Relaxed crystal structures

CrVO4 (Cc), relaxed in PBE:
{"group": "Cc", "cell": {"a": 5.738, "b": 9.183, "c": 5.377, "beta": 121.28}, "sites": [["Cr", "4a", 0, 0.1316, 0], ["V", "4a", 0.0376, 0.373, 0.5422], ["O", "4a", 0.1363, 0.2783, 0.2999], ["O", "4a", 0.1555, 0.2248, 0.8002], ["O", "4a", 0.3435, 0.475, 0.7019], ["O", "4a", 0.353, 0.0352, 0.18]]}

Ga2CrVO6 (R3), relaxed in PBE:
{"group": "R3", "cell": {"a": 5.065, "c": 13.679}, "sites": [["Ga", "3a", 0, 0, 0.144], ["Ga", "3a", 0, 0, 0.6462], ["Cr", "3a", 0, 0, 0.3511], ["V", "3a", 0, 0, 0.8538], ["O", "9b", 0.3049, 0.0014, 0.2549], ["O", "9b", 0.6974, 0.0025, 0.7542]]}

Y2MgCrO6 (P21/c), relaxed in PBE:
{"group": "P2_1/n", "cell": {"a": 5.279, "b": 5.587, "c": 7.589, "beta": 89.95}, "sites": [["Y", "4e", 0.9817, 0.0681, 0.2486], ["Cr", "2b", 0.5, 0, 0], ["Mg", "2c", 0, 0.5, 0], ["O", "4e", 0.1086, 0.4615, 0.2596], ["O", "4e", 0.6832, 0.293, 0.0591], ["O", "4e", 0.2035, 0.1882, 0.946]]}

Cr2SbO6 (P-31c), relaxed in PBE:
{"group": "P-31c", "cell": {"a": 5.028, "c": 8.603}, "sites": [["Cr", "2b", 0, 0, 0], ["Cr", "2c", "1/3", "2/3", 0.25], ["Sb", "2d", "2/3", "1/3", 0.25], ["O", "12i", 0.3309, -0.0107, 0.1267]]}

AlCrSbO6 (P-31c), relaxed in PBE:
{"group": "P-31c", "cell": {"a": 4.962, "c": 8.53}, "sites": [["Cr", "2b", 0, 0, 0], ["Al", "2c", "1/3", "2/3", 0.25], ["Sb", "2d", "2/3", "1/3", 0.25], ["O", "12i", 0.3232, -0.0149, 0.127]]}

MgCr(BO3)2 (R-3), relaxed in PBE:
{"group": "R-3", "cell": {"a": 4.643, "c": 14.544}, "sites": [["Cr", "3a", 0, 0, 0], ["Mg", "3b", 0, 0, 0.5], ["B", "6c", 0, 0, 0.2568], ["O", "18f", 0.308, 0.0201, 0.2552]]}

Mg2CrO4 (Fd-3m), relaxed in PBE:
{"group": "Fd-3m", "origin": 2, "cell": {"a": 8.373}, "sites": [["Cr", "8a", 0.125, 0.125, 0.125], ["Mg", "16d", 0.5, 0.5, 0.5], ["O", "32e", 0.2499, 0.2499, 0.2499]]}
